Relaxed surfaces of CaNb2O6 (Fm-3m)

Miller indices refer to the conventional cell with roughly a = 7.9 Å. A slab's termination, or an adsorbate's site, needn't be the most stable one. Unless it was free, the lattice is the bulk crystal's, which may come from another functional.

A (311) slab (10 Ca, 20 Nb and 60 O atoms), relaxed in r2SCAN+rVV10 with the first 28 atoms held:
90
Lattice="9.6223 0 0 3.2074 10.6379 0 0 0 26.8643" pbc="T T F"
Nb 8.019 3.385 11.656
Nb 9.622 8.704 11.656
O 4.009 1.692 12.248
O 8.82 1.692 12.248
O 9.622 4.352 12.248
O 5.613 7.011 12.248
O 10.424 7.011 12.248
O 11.226 9.671 12.248
Nb 0 0 12.84
Nb 1.604 5.319 12.84
O 1.604 0.967 13.432
Ca 6.415 0.967 13.432
O 2.406 3.627 13.432
O 7.217 3.627 13.432
O 3.207 6.286 13.432
Ca 8.019 6.286 13.432
O 4.009 8.946 13.432
O 8.82 8.946 13.432
Nb 3.207 1.934 14.024
Nb 4.811 7.253 14.024
O 4.009 0.242 14.617
O 8.82 0.242 14.617
O 4.811 2.901 14.617
O 5.613 5.561 14.617
O 10.424 5.561 14.617
O 6.415 8.22 14.617
Nb 6.415 3.868 15.209
Nb 8.019 9.187 15.209
O 8.758 3.203 6.994
O 9.996 8.767 7.512
O 4.509 4.496 7.752
Ca 6.64 3.642 8.004
O 2.274 6.334 8.141
Nb 11.483 8.153 8.32
O 3.496 9.11 8.295
Nb 9.795 2.791 8.386
O 0.816 1.038 8.531
O 5.768 1.525 8.693
O 1.696 3.76 8.84
O 6.973 5.809 8.768
Ca 8.208 9.403 8.848
Nb 3.409 4.967 9.057
O 6.053 8.572 9.274
Nb 4.886 10.07 9.377
O 3.245 0.546 9.673
O 8.519 3.126 9.727
O 4.533 6.324 9.898
O 4.067 3.283 10.047
O 10.968 8.313 10.073
Nb 4.956 1.604 10.315
Nb 6.5 6.648 10.256
O 8.163 7.747 10.716
O 8.902 10.321 10.854
O 4.065 10.005 11.004
O 2.41 5.15 11.075
Ca 2.163 2.795 11.18
O 6.442 2.28 11.326
O 7.248 5.168 11.294
Ca 3.221 7.551 11.414
Ca 3.121 4.684 15.469
Ca 1.353 0.153 15.714
O 8.684 7.347 15.66
O 6.978 2.041 15.802
O 2.413 2.255 15.785
O 3.848 7.1 15.876
O 9.618 9.93 15.935
O 8.012 4.622 16.057
Nb 7.976 0.564 16.567
Nb 9.575 5.901 16.568
O 9.542 1.669 16.837
O 5.224 4.202 16.907
O 2.9 9.571 16.87
O 10.944 4.469 16.974
O 7.109 9.304 17.026
O 10.916 7.385 17.399
Nb 3.149 7.777 17.426
Nb 1.384 2.678 17.793
O 2.079 0.699 18.092
O 7.286 0.307 18.21
O 8.753 5.99 18.179
Ca 9.234 9.035 18.233
Ca 7.802 3.994 18.534
O 3.557 6.07 18.458
Nb 6.053 9.694 18.528
Nb 4.424 4.422 18.578
O 4.63 8.466 18.614
O 3.103 3.107 18.719
O 9.819 3.066 19.051
O 5.855 4.277 19.651
O 7.408 9.559 19.685

A (311) slab (10 Ca, 20 Nb and 60 O atoms), relaxed in r2SCAN+rVV10 with the first 28 atoms held:
90
Lattice="5.5555 0 0 0 18.4254 0 0 0 26.8643" pbc="T T F"
Nb 0 6.7 11.656
Nb 2.778 15.913 11.656
O 2.778 3.35 12.248
O 1.389 7.956 12.248
O 4.167 7.956 12.248
O 0 12.563 12.248
O 1.389 17.169 12.248
O 4.167 17.169 12.248
Nb 0 0 12.84
Nb 2.778 9.213 12.84
O 1.389 1.256 13.432
O 4.167 1.256 13.432
O 0 5.863 13.432
Ca 2.778 5.863 13.432
O 1.389 10.469 13.432
O 4.167 10.469 13.432
Ca 0 15.075 13.432
O 2.778 15.075 13.432
Nb 2.778 2.513 14.024
Nb 0 11.725 14.024
O 1.389 3.769 14.617
O 4.167 3.769 14.617
O 2.778 8.375 14.617
O 1.389 12.982 14.617
O 4.167 12.982 14.617
O 0 17.588 14.617
Nb 0 5.025 15.209
Nb 2.778 14.238 15.209
O 2.425 16.605 7.127
O 0.154 7.144 7.36
O 5.468 2.978 7.735
O 4.292 9.835 7.976
O 4.531 0.276 8.282
Ca 5.158 5.137 8.299
Nb 0.174 8.673 8.293
Nb 2.874 17.845 8.338
O 1.72 9.729 8.356
Ca 2.139 14.702 8.47
O 2.874 4.962 8.631
O 5.533 14.089 8.704
O 1.645 0.701 8.859
O 2.424 12.459 8.946
Nb 5.436 1.863 9.12
Nb 3.127 10.835 9.235
O 2.871 16.637 9.791
O 3.889 2.629 9.943
O 4.877 11.578 9.93
O 1.206 3.114 10.036
O 5.536 8.091 10.04
Nb 2.677 4.276 10.281
Nb 5.451 13.451 10.401
O 4.497 5.445 10.732
O 1.457 14.561 10.943
O 2.679 10.139 10.953
O 0.094 0.823 11.107
O 4.193 14.599 11.146
Ca 2.42 1.256 11.177
O 1.665 5.671 11.21
Ca 0.083 10.029 11.473
Ca 0.083 1.696 15.392
O 1.665 6.055 15.654
Ca 2.42 10.469 15.687
O 4.193 15.552 15.718
O 0.094 10.902 15.758
O 2.679 1.586 15.912
O 1.457 15.589 15.922
O 4.497 6.28 16.133
Nb 5.451 16.7 16.464
Nb 2.677 7.449 16.583
O 5.536 3.634 16.824
O 1.206 8.612 16.828
O 4.877 0.147 16.934
O 3.889 9.097 16.921
O 2.871 13.513 17.074
Nb 3.127 0.89 17.629
Nb 5.436 9.862 17.744
O 2.424 17.692 17.919
O 1.645 11.024 18.006
O 2.874 6.763 18.233
O 5.533 16.061 18.16
Ca 2.139 15.449 18.395
O 1.72 1.996 18.508
Nb 2.874 12.306 18.526
Nb 0.174 3.052 18.572
Ca 5.158 6.589 18.566
O 4.531 11.449 18.582
O 4.292 1.891 18.889
O 5.468 8.748 19.129
O 0.154 4.581 19.504
O 2.425 13.545 19.737

A (211) slab (7 Ca, 14 Nb and 42 O atoms), relaxed in r2SCAN+rVV10 with the first 23 atoms held:
63
Lattice="5.5555 0 0 0 13.6081 0 0 0 26.2461" pbc="T T F"
O 0 2.268 11.519
Nb 2.778 5.67 11.519
O 0 9.072 11.519
Ca 2.778 9.072 11.519
Nb 2.778 12.474 11.519
O 1.389 0 12.321
O 4.167 0 12.321
O 1.389 6.804 12.321
O 4.167 6.804 12.321
Nb 0 1.134 13.123
Ca 0 4.536 13.123
O 2.778 4.536 13.123
Nb 0 7.938 13.123
O 2.778 11.34 13.123
O 1.389 2.268 13.925
O 4.167 2.268 13.925
O 1.389 9.072 13.925
O 4.167 9.072 13.925
O 0 0 14.727
Ca 2.778 0 14.727
Nb 2.778 3.402 14.727
O 0 6.804 14.727
Nb 2.778 10.206 14.727
O 2.896 0.824 6.974
O 2.629 6.972 7.172
Ca 2.66 4.967 8.297
O 4.79 4.271 8.399
Nb 2.988 8.14 8.482
Nb 2.964 1.376 8.589
O 4.62 9.013 8.603
O 0.003 11.766 8.663
O 1.764 2.853 8.799
O 4.784 1.692 9.106
O 1.735 9.298 9.238
Nb 5.553 3.455 9.826
Nb 0.043 10.371 9.752
O 2.492 13.606 9.825
O 3.019 6.888 9.878
Ca 0.126 13.464 10.197
O 1.423 4.731 10.47
O 3.968 11.173 10.669
O 4.263 4.491 10.932
O 1.279 11.385 10.893
O 4.263 4.581 15.314
O 1.279 11.295 15.353
O 3.968 11.507 15.577
O 1.423 4.341 15.776
Ca 0.126 9.216 16.049
O 3.019 2.184 16.368
Nb 5.553 5.617 16.42
O 2.492 9.074 16.421
Nb 0.043 12.309 16.494
O 1.735 13.382 17.008
O 4.784 7.38 17.14
O 1.764 6.219 17.447
O 4.62 0.059 17.643
O 0.003 10.914 17.583
Nb 2.964 7.696 17.657
Nb 2.988 0.932 17.764
O 4.79 4.801 17.847
Ca 2.66 4.105 17.949
O 2.629 2.1 19.074
O 2.896 8.248 19.272

A (111) slab (6 Ca, 12 Nb and 36 O atoms), relaxed in r2SCAN+rVV10 with the first 24 atoms held:
54
Lattice="5.5555 0 0 0 9.6223 0 0 0 28.6281" pbc="T T F"
O 2.778 0 12.046
O 1.389 2.406 12.046
O 4.167 2.406 12.046
O 0 4.811 12.046
O 1.389 7.217 12.046
O 4.167 7.217 12.046
Nb 0 3.207 13.18
Nb 2.778 8.019 13.18
O 0 1.604 14.314
Ca 2.778 1.604 14.314
O 1.389 4.009 14.314
O 4.167 4.009 14.314
Ca 0 6.415 14.314
O 2.778 6.415 14.314
O 1.389 8.82 14.314
O 4.167 8.82 14.314
Nb 0 0 15.448
Nb 2.778 4.811 15.448
O 1.389 0.802 16.582
O 4.167 0.802 16.582
O 2.778 3.207 16.582
O 1.389 5.613 16.582
O 4.167 5.613 16.582
O 0 8.019 16.582
O 2.704 4.9 7.323
O 5.481 1.273 7.699
O 3.776 8.521 8.048
Nb 5.224 9.385 8.618
Nb 2.614 4.821 9.022
Ca 5.485 2.64 9.537
O 3.17 3.083 9.594
O 0.79 4.935 9.606
O 0.534 7.682 9.561
O 1.528 0.754 9.765
O 3.778 6.1 9.83
Ca 2.674 8.247 10.009
O 4.32 0.584 10.07
Nb 2.733 1.579 10.924
Nb 5.493 6.372 10.873
Nb 2.733 1.629 17.704
Nb 5.493 6.458 17.755
O 4.32 2.624 18.558
Ca 2.674 4.583 18.619
O 3.778 6.73 18.798
O 1.528 2.453 18.863
O 3.17 0.125 19.034
O 0.79 7.894 19.022
Ca 5.485 0.567 19.091
O 0.534 5.148 19.067
Nb 2.614 8.009 19.607
Nb 5.224 3.444 20.01
O 3.776 4.309 20.58
O 5.481 1.934 20.929
O 2.704 7.93 21.305

A (211) slab (11 Ca, 22 Nb and 66 O atoms), relaxed in r2SCAN+rVV10 with the first 31 atoms held:
99
Lattice="5.5555 0 0 0 13.6081 0 0 0 32.661" pbc="T T F"
O 1.389 2.268 13.925
O 4.167 2.268 13.925
O 1.389 9.072 13.925
O 4.167 9.072 13.925
O 0 0 14.727
Ca 2.778 0 14.727
Nb 2.778 3.402 14.727
O 0 6.804 14.727
Nb 2.778 10.206 14.727
O 1.389 4.536 15.529
O 4.167 4.536 15.529
O 1.389 11.34 15.529
O 4.167 11.34 15.529
O 2.778 2.268 16.33
Nb 0 5.67 16.33
Ca 0 9.072 16.33
O 2.778 9.072 16.33
Nb 0 12.474 16.33
O 1.389 0 17.132
O 4.167 0 17.132
O 1.389 6.804 17.132
O 4.167 6.804 17.132
Nb 2.778 1.134 17.934
O 0 4.536 17.934
Ca 2.778 4.536 17.934
Nb 2.778 7.938 17.934
O 0 11.34 17.934
O 1.389 2.268 18.736
O 4.167 2.268 18.736
O 1.389 9.072 18.736
O 4.167 9.072 18.736
O 2.949 0.847 7.082
O 2.548 7.01 7.304
O 4.884 4.335 8.382
Ca 2.718 4.955 8.372
O 4.638 9.045 8.542
Nb 3.039 8.066 8.647
O 0.227 11.625 8.626
Nb 2.956 1.392 8.702
O 1.791 2.882 8.849
O 4.767 1.718 9.236
O 1.746 9.125 9.515
Nb 0.061 10.273 9.734
Nb 0.011 3.541 9.849
O 3.31 6.716 9.881
O 2.398 13.574 9.869
Ca 0.097 13.364 10.1
O 1.384 4.841 10.522
O 4.058 11.235 10.6
O 4.165 4.285 10.945
O 1.32 11.261 11.023
O 5.133 8.899 11.465
Nb 2.791 12.423 11.528
O 0.251 2.333 11.587
Nb 2.825 5.679 11.627
Ca 2.788 9.303 11.753
O 4.343 13.592 12.049
O 1.716 7.165 12.154
O 4.468 6.398 12.433
O 1.585 0.009 12.505
Nb 5.552 7.937 13.043
Nb 0.055 1.143 13.059
O 2.437 4.574 13.109
O 2.928 11.383 13.15
Ca 0.023 4.361 13.158
Ca 0.023 0.175 19.503
O 2.928 6.761 19.511
Nb 0.055 3.393 19.602
Nb 5.552 10.207 19.617
O 2.437 13.57 19.552
O 1.585 4.527 20.156
O 4.468 11.746 20.228
O 1.716 10.979 20.507
O 4.343 4.552 20.612
Ca 2.788 8.841 20.908
Nb 2.825 12.465 21.034
O 0.251 2.203 21.074
Nb 2.791 5.721 21.133
O 5.133 9.245 21.196
O 1.32 6.883 21.638
O 4.165 0.251 21.716
O 4.058 6.909 22.061
O 1.384 13.303 22.139
Ca 0.097 4.78 22.561
Nb 0.011 0.995 22.812
O 2.398 4.57 22.792
O 3.31 11.428 22.78
Nb 0.061 7.871 22.927
O 1.746 9.019 23.146
O 4.767 2.818 23.425
O 1.791 1.654 23.812
Nb 2.956 3.144 23.959
O 0.227 6.519 24.035
Nb 3.039 10.078 24.014
O 4.638 9.099 24.119
O 4.884 0.201 24.279
Ca 2.718 13.189 24.289
O 2.548 11.134 25.357
O 2.949 3.689 25.579

A (110) slab (4 Ca, 8 Nb and 24 O atoms), relaxed in r2SCAN+rVV10 with the first 14 atoms held:
36
Lattice="5.5555 0 0 0 7.8566 0 0 0 26.1309" pbc="T T F"
O 0 0 11.677
Nb 0 1.964 11.677
O 0 3.928 11.677
Ca 2.778 3.928 11.677
Nb 0 5.892 11.677
O 1.389 1.964 13.065
O 4.167 1.964 13.065
O 1.389 5.892 13.065
O 4.167 5.892 13.065
Ca 0 0 14.454
O 2.778 0 14.454
Nb 2.778 1.964 14.454
O 2.778 3.928 14.454
Nb 2.778 5.892 14.454
O 1.272 1.626 7.928
O 1.272 6.231 7.928
O 3.286 0 8.697
O 2.98 3.928 8.724
Nb 2.679 1.974 8.936
Nb 2.679 5.882 8.936
Ca 5.505 0 8.982
O 4.577 1.942 10.054
O 4.577 5.914 10.054
O 1.795 2.069 10.555
O 1.795 5.787 10.555
O 4.573 1.859 15.576
O 4.573 5.998 15.576
O 1.799 1.986 16.077
O 1.799 5.871 16.077
Ca 2.728 3.928 17.149
Nb 5.457 1.954 17.195
Nb 5.457 5.902 17.195
O 0.203 0 17.407
O 0.509 3.928 17.434
O 4.05 2.303 18.203
O 4.05 5.554 18.203

A (210) slab (12 Ca, 24 Nb and 72 O atoms), relaxed in r2SCAN+rVV10 with the first 42 atoms held:
108
Lattice="9.6223 0 0 -3.2074 14.3441 0 0 0 25.5608" pbc="T T F"
O 3.207 0.717 11.024
Ca 0 4.303 11.024
O 4.811 4.303 11.024
O 6.415 7.889 11.024
O -1.604 11.475 11.024
Ca 3.207 11.475 11.024
Nb 4.811 0 11.902
O 0.802 1.793 11.902
O 5.613 1.793 11.902
Nb 6.415 3.586 11.902
O 2.406 5.379 11.902
O 7.217 5.379 11.902
Nb -1.604 7.172 11.902
O -0.802 8.965 11.902
O 4.009 8.965 11.902
Nb 0 10.758 11.902
O 0.802 12.551 11.902
O 5.613 12.551 11.902
O 8.019 2.869 12.78
O 0 6.455 12.78
Ca 4.811 6.455 12.78
O 1.604 10.041 12.78
Ca -1.604 13.627 12.78
O 3.207 13.627 12.78
O 4.009 0.359 13.659
O 8.82 0.359 13.659
Nb 0 2.152 13.659
O 0.802 3.945 13.659
O 5.613 3.945 13.659
Nb 1.604 5.738 13.659
O 2.406 7.531 13.659
O 7.217 7.531 13.659
Nb 3.207 9.324 13.659
O -0.802 11.117 13.659
O 4.009 11.117 13.659
Nb 4.811 12.91 13.659
O 1.604 1.434 14.537
Ca 6.415 1.434 14.537
O 3.207 5.02 14.537
Ca 0 8.606 14.537
O 4.811 8.606 14.537
O 6.415 12.193 14.537
O 6.331 3.356 7.073
O 1.518 10.708 7.214
O 2.469 14.285 7.317
Ca 4.43 2.125 7.657
Ca -2.708 14.078 7.823
O -0.8 4.661 7.925
O 0.107 8.15 7.908
O 8.38 1.357 8.011
O 2.193 1.248 8.32
Nb 7.562 3.053 8.313
O 3.835 4.142 8.463
Nb -0.004 6.29 8.475
O 5.952 8.484 8.537
Nb 1.459 9.538 8.463
O -2.306 11.848 8.499
Nb 6.699 0.078 8.744
O 4.961 13.117 8.945
O 1.644 5.875 8.984
O 6.101 1.843 9.155
O 3.181 9.357 9.18
Ca -1.862 9.657 9.291
Nb 4.841 8.471 9.94
O 0.601 10.331 9.928
Nb 3.318 4.881 9.994
O 4.049 6.726 10.015
Nb 1.783 1.446 10.149
O 1.851 3.399 10.106
O -0.783 6.527 10.097
O 5.438 10.537 10.148
Nb 6.358 12.18 10.071
O -2.5 14.182 10.098
O 7.645 3.552 10.183
O 2.524 13.618 10.194
O 8.464 2.263 15.441
O 4.464 2.382 15.447
Nb 4.669 4.247 15.448
O 0.576 6.289 15.377
Nb 6.31 7.967 15.406
O 3.952 13.69 15.386
O 5.786 6.046 15.475
O -1.948 9.362 15.495
O 2.346 9.709 15.473
O -0.979 13.326 15.525
Nb 3.017 0.715 15.595
Nb -1.741 11.465 15.676
O 1.52 14.254 16.559
O -0.007 11.152 16.747
O 6.623 3.725 17.034
O 6.697 11.373 17.031
Nb 3.139 13.658 17.008
O 2.47 1.498 17.114
O 0.48 8.515 17.059
Nb 1.573 10.126 17.108
Nb 7.994 2.525 17.217
O 4.055 4.599 17.175
Nb 0.22 6.626 17.196
O 5.723 8.171 17.183
O 3.063 11.86 17.428
O 8.091 6.371 17.568
Ca 4.805 10.19 17.606
Ca 2.043 3.602 17.791
Ca 5.936 5.882 17.758
O 7.28 0.796 17.855
O -0.209 3.168 18.089
O 1.328 5.691 18.247
O 2.676 9.584 18.432

A (100) slab (6 Ca, 12 Nb and 36 O atoms), relaxed in r2SCAN+rVV10 with the first 24 atoms held:
54
Lattice="7.8566 0 0 0 7.8566 0 0 0 26.8049" pbc="T T F"
Ca 3.928 0 11.438
O 1.964 1.964 11.438
O 5.892 1.964 11.438
Ca 0 3.928 11.438
O 1.964 5.892 11.438
O 5.892 5.892 11.438
O 1.964 0 13.402
O 5.892 0 13.402
O 0 1.964 13.402
Nb 1.964 1.964 13.402
O 3.928 1.964 13.402
Nb 5.892 1.964 13.402
O 1.964 3.928 13.402
O 5.892 3.928 13.402
O 0 5.892 13.402
Nb 1.964 5.892 13.402
O 3.928 5.892 13.402
Nb 5.892 5.892 13.402
Ca 0 0 15.367
O 1.964 1.964 15.367
O 5.892 1.964 15.367
Ca 3.928 3.928 15.367
O 1.964 5.892 15.367
O 5.892 5.892 15.367
O 1.726 1.781 7.629
O 1.726 6.076 7.629
Ca 0.447 0 7.812
O 6.236 0 8.999
O 5.701 3.928 9.246
Nb 2.137 1.993 9.373
Nb 2.137 5.863 9.373
O 4.051 1.573 9.512
O 7.8 2.224 9.543
O 2.178 3.928 9.524
O 7.8 5.633 9.543
O 4.051 6.284 9.512
O 1.777 0 9.625
Nb 5.958 1.988 9.578
Nb 5.958 5.868 9.578
Nb 5.958 1.94 17.227
O 1.777 3.928 17.18
Nb 5.958 5.917 17.227
O 2.178 0 17.281
O 7.8 1.704 17.262
O 4.051 2.356 17.293
O 4.051 5.501 17.293
O 7.8 6.152 17.262
Nb 2.137 1.935 17.432
Nb 2.137 5.922 17.432
O 5.701 0 17.559
O 6.236 3.928 17.806
Ca 0.447 3.928 18.993
O 1.726 2.147 19.176
O 1.726 5.709 19.176

A (110) slab (6 Ca, 12 Nb and 36 O atoms), relaxed in r2SCAN+rVV10 with the first 22 atoms held:
54
Lattice="5.5555 0 0 0 7.8566 0 0 0 31.6864" pbc="T T F"
O 1.389 1.964 13.065
O 4.167 1.964 13.065
O 1.389 5.892 13.065
O 4.167 5.892 13.065
Ca 0 0 14.454
O 2.778 0 14.454
Nb 2.778 1.964 14.454
O 2.778 3.928 14.454
Nb 2.778 5.892 14.454
O 1.389 1.964 15.843
O 4.167 1.964 15.843
O 1.389 5.892 15.843
O 4.167 5.892 15.843
O 0 0 17.232
Nb 0 1.964 17.232
O 0 3.928 17.232
Ca 2.778 3.928 17.232
Nb 0 5.892 17.232
O 1.389 1.964 18.621
O 4.167 1.964 18.621
O 1.389 5.892 18.621
O 4.167 5.892 18.621
O 1.202 1.644 7.93
O 1.202 6.212 7.93
O 2.954 3.928 8.611
O 3.198 0 8.722
Ca 5.436 0 8.919
Nb 2.608 2.006 8.933
Nb 2.608 5.851 8.933
O 4.529 1.925 10.04
O 4.529 5.932 10.04
O 1.734 2.145 10.549
O 1.734 5.712 10.549
Nb 5.478 1.966 11.643
Nb 5.478 5.891 11.643
O 0.095 0 11.663
O 0.016 3.928 11.717
Ca 2.469 3.928 11.968
Ca 5.247 0 19.718
O 2.794 0 19.97
Nb 2.7 1.962 20.044
O 2.873 3.928 20.023
Nb 2.7 5.894 20.044
O 4.512 1.783 21.137
O 4.512 6.073 21.137
O 1.751 2.003 21.647
O 1.751 5.853 21.647
Nb 5.386 1.922 22.753
Ca 2.658 3.928 22.767
Nb 5.386 5.934 22.753
O 0.421 3.928 22.965
O 0.177 0 23.076
O 3.98 2.284 23.756
O 3.98 5.573 23.756
